Relaxed structures from a DFT study of interstitial H at the coincidence interface of Al3Sc(111) with Ru(0001)

They can include metastable forms and reference structures, such as a clean host or a free molecule. Learned potentials proposed many of the starting structures, and made any amorphous part.

A slab (Al54HRu52Sc18), relaxed in r2SCAN with the first 25 atoms held:
125
Lattice="8.6688 5.0049 0 -8.6688 5.0049 0 0 0 33.41" pbc="T T F"
Ru -1.451 5.388 12.631
Ru 0.715 7.212 12.631
Ru -1.948 8.176 12.631
Ru -0.724 2.643 12.686
Ru -3.372 3.462 12.69
Ru 3.98 3.913 12.686
Ru -5.941 4.21 12.686
Ru 1.166 4.573 12.726
Ru 6.014 5.797 12.69
Ru -3.962 6.317 12.726
Ru 3.343 6.512 12.69
Ru 0.112 9.886 12.726
Ru 1.995 1.92 12.762
Al 3.46 2.649 14.802
Al -2.259 2.723 14.794
Al 0.631 2.825 14.802
Al 4.817 5.203 14.794
Al -6.775 5.292 14.802
Al 3.427 7.845 14.794
Al -0.731 5.261 14.937
Al -2.418 7.616 14.937
Al 0.465 7.899 14.937
Sc -3.725 5.145 14.993
Sc 7.647 5.262 14.993
Sc 2.063 5.365 14.993
Ru -1.111 1.146 6.503
Ru 3.547 2.308 6.502
Ru 0.882 3.063 6.5
Ru -1.789 3.835 6.504
Ru 5.547 4.231 6.504
Ru -4.45 4.615 6.504
Ru 2.883 4.991 6.504
Ru -7.11 5.382 6.5
Ru 0.207 5.763 6.5
Ru -2.446 6.547 6.5
Ru 4.885 6.921 6.505
Ru 2.226 7.691 6.505
Ru -0.44 8.453 6.5
Ru 1.996 1.917 8.514
Ru -0.673 2.674 8.517
Ru -3.346 3.463 8.523
Ru 3.986 3.849 8.519
Ru -5.994 4.233 8.517
Ru 1.317 4.597 8.515
Ru -1.354 5.377 8.508
Ru 6.005 5.769 8.523
Ru -4.012 6.169 8.516
Ru 3.328 6.527 8.523
Ru 0.674 7.295 8.507
Ru -2.001 8.094 8.507
Ru 0.014 9.999 8.514
Ru -1.085 1.122 10.612
Ru 3.532 2.323 10.616
Ru 0.874 3.05 10.616
Ru -1.797 3.832 10.608
Ru 5.547 4.246 10.609
Ru -4.445 4.656 10.613
Ru 2.841 4.984 10.613
Ru -7.094 5.389 10.616
Ru 0.193 5.745 10.581
Ru -2.46 6.573 10.581
Ru 4.884 6.925 10.595
Ru 2.233 7.689 10.608
Ru -0.419 8.456 10.58
Al 0.551 1.1 17.283
Al -3.779 3.571 17.308
Sc -0.881 3.575 17.296
Al 1.999 3.59 17.286
Sc 4.86 3.592 17.295
Al -5.237 6.097 17.283
Al -2.32 6.086 17.318
Al 0.548 6.121 17.318
Al 3.454 6.116 17.308
Al 6.307 6.102 17.309
Al -0.916 8.587 17.319
Sc 2.003 8.622 17.296
Al -0.896 1.933 19.669
Sc 1.993 1.93 19.652
Al -5.236 4.431 19.673
Al -2.331 4.427 19.681
Al 0.549 4.433 19.67
Al 3.44 4.432 19.673
Al 6.315 4.427 19.682
Al -3.787 6.935 19.667
Sc -0.897 6.935 19.666
Al 1.993 6.948 19.68
Sc 4.882 6.935 19.657
Al 0.547 9.439 19.67
Al -2.341 2.772 22.032
Al 0.544 2.772 22.03
Al 3.44 2.773 22.029
Al -6.678 5.275 22.037
Sc -3.794 5.276 22.044
Al -0.9 5.274 22.037
Sc 1.991 5.27 22.048
Al 4.88 5.274 22.036
Sc 7.773 5.277 22.045
Al -2.345 7.778 22.032
Al 0.548 7.777 22.029
Al 3.435 7.777 22.029
Al -3.779 3.624 24.406
Sc -0.899 3.614 24.365
Al 1.988 3.623 24.449
Sc 4.876 3.615 24.365
Al -2.373 6.098 24.443
Al 0.569 6.097 24.442
Al 3.409 6.098 24.441
Al 6.349 6.097 24.443
Al -0.911 8.632 24.407
Sc 1.989 8.611 24.366
Al 0.518 1.093 24.46
Al -5.209 6.098 24.46
Sc -0.898 6.971 26.714
Sc 4.873 6.97 26.714
Sc 1.987 1.929 26.764
Al -5.153 4.463 26.849
Al 0.459 9.469 26.845
Al -0.92 1.946 26.894
Al -2.349 4.478 26.896
Al 0.566 4.48 26.901
Al 3.407 4.481 26.896
Al 6.323 4.476 26.905
Al -3.771 6.953 26.894
Al 1.988 6.954 26.865
H -6.679 5.148 27.712

A slab (Al54HRu52Sc18), relaxed in r2SCAN with the first 25 atoms held:
125
Lattice="8.6688 5.0049 0 -8.6688 5.0049 0 0 0 33.41" pbc="T T F"
Ru -1.451 5.388 12.631
Ru 0.715 7.212 12.631
Ru -1.948 8.176 12.631
Ru -0.724 2.643 12.686
Ru -3.372 3.462 12.69
Ru 3.98 3.913 12.686
Ru -5.941 4.21 12.686
Ru 1.166 4.573 12.726
Ru 6.014 5.797 12.69
Ru -3.962 6.317 12.726
Ru 3.343 6.512 12.69
Ru 0.112 9.886 12.726
Ru 1.995 1.92 12.762
Al 3.46 2.649 14.802
Al -2.259 2.723 14.794
Al 0.631 2.825 14.802
Al 4.817 5.203 14.794
Al -6.775 5.292 14.802
Al 3.427 7.845 14.794
Al -0.731 5.261 14.937
Al -2.418 7.616 14.937
Al 0.465 7.899 14.937
Sc -3.725 5.145 14.993
Sc 7.647 5.262 14.993
Sc 2.063 5.365 14.993
Ru -1.111 1.146 6.503
Ru 3.547 2.308 6.501
Ru 0.882 3.063 6.5
Ru -1.789 3.835 6.504
Ru 5.547 4.231 6.504
Ru -4.45 4.615 6.504
Ru 2.883 4.991 6.503
Ru -7.11 5.382 6.5
Ru 0.206 5.763 6.499
Ru -2.447 6.547 6.5
Ru 4.885 6.921 6.505
Ru 2.226 7.691 6.505
Ru -0.44 8.453 6.5
Ru 1.996 1.917 8.514
Ru -0.673 2.674 8.517
Ru -3.346 3.463 8.523
Ru 3.986 3.849 8.519
Ru -5.995 4.233 8.517
Ru 1.317 4.597 8.515
Ru -1.354 5.377 8.507
Ru 6.005 5.769 8.523
Ru -4.012 6.169 8.516
Ru 3.327 6.527 8.523
Ru 0.674 7.295 8.507
Ru -2.001 8.093 8.507
Ru 0.014 9.999 8.514
Ru -1.085 1.122 10.612
Ru 3.532 2.323 10.616
Ru 0.874 3.05 10.616
Ru -1.798 3.832 10.608
Ru 5.548 4.246 10.609
Ru -4.445 4.656 10.613
Ru 2.841 4.984 10.613
Ru -7.094 5.389 10.616
Ru 0.193 5.745 10.581
Ru -2.46 6.573 10.581
Ru 4.883 6.925 10.595
Ru 2.233 7.689 10.608
Ru -0.419 8.456 10.58
Al 0.552 1.098 17.282
Al -3.778 3.569 17.307
Sc -0.881 3.574 17.297
Al 1.999 3.587 17.283
Sc 4.861 3.59 17.298
Al -5.235 6.095 17.284
Al -2.319 6.085 17.316
Al 0.55 6.119 17.317
Al 3.455 6.114 17.306
Al 6.308 6.101 17.309
Al -0.915 8.584 17.319
Sc 2.004 8.62 17.296
Al -0.895 1.931 19.671
Sc 1.995 1.928 19.652
Al -5.235 4.427 19.671
Al -2.33 4.423 19.681
Al 0.549 4.428 19.668
Al 3.439 4.429 19.671
Al 6.316 4.423 19.685
Al -3.786 6.931 19.667
Sc -0.896 6.932 19.665
Al 1.994 6.947 19.68
Sc 4.883 6.932 19.656
Al 0.548 9.436 19.669
Al -2.338 2.767 22.034
Al 0.548 2.768 22.033
Al 3.444 2.768 22.037
Al -6.674 5.266 22.036
Sc -3.787 5.267 22.034
Al -0.898 5.268 22.041
Sc 1.991 5.269 22.035
Al 4.879 5.271 22.043
Sc 7.774 5.271 22.041
Al -2.341 7.767 22.039
Al 0.552 7.773 22.033
Al 3.439 7.77 22.037
Al 0.512 1.079 24.425
Al -3.782 3.632 24.432
Sc -0.89 3.6 24.386
Al 1.994 3.63 24.427
Sc 4.885 3.606 24.386
Al -5.209 6.096 24.432
Al -2.373 6.088 24.434
Al 0.573 6.095 24.437
Al 3.406 6.089 24.431
Al 6.335 6.093 24.416
Al -0.904 8.625 24.412
Sc 1.994 8.616 24.385
Sc 1.949 1.922 26.714
Sc -0.91 6.949 26.713
Sc 4.875 6.94 26.712
Al -0.97 1.981 26.879
Al 3.403 4.449 26.888
Al -5.196 4.453 26.879
Al -2.381 4.471 26.905
Al 0.571 4.475 26.881
Al 6.35 4.462 26.878
Al -3.801 6.917 26.892
Al 1.995 6.904 26.909
Al 0.548 9.372 26.879
H 0.41 1.033 27.693
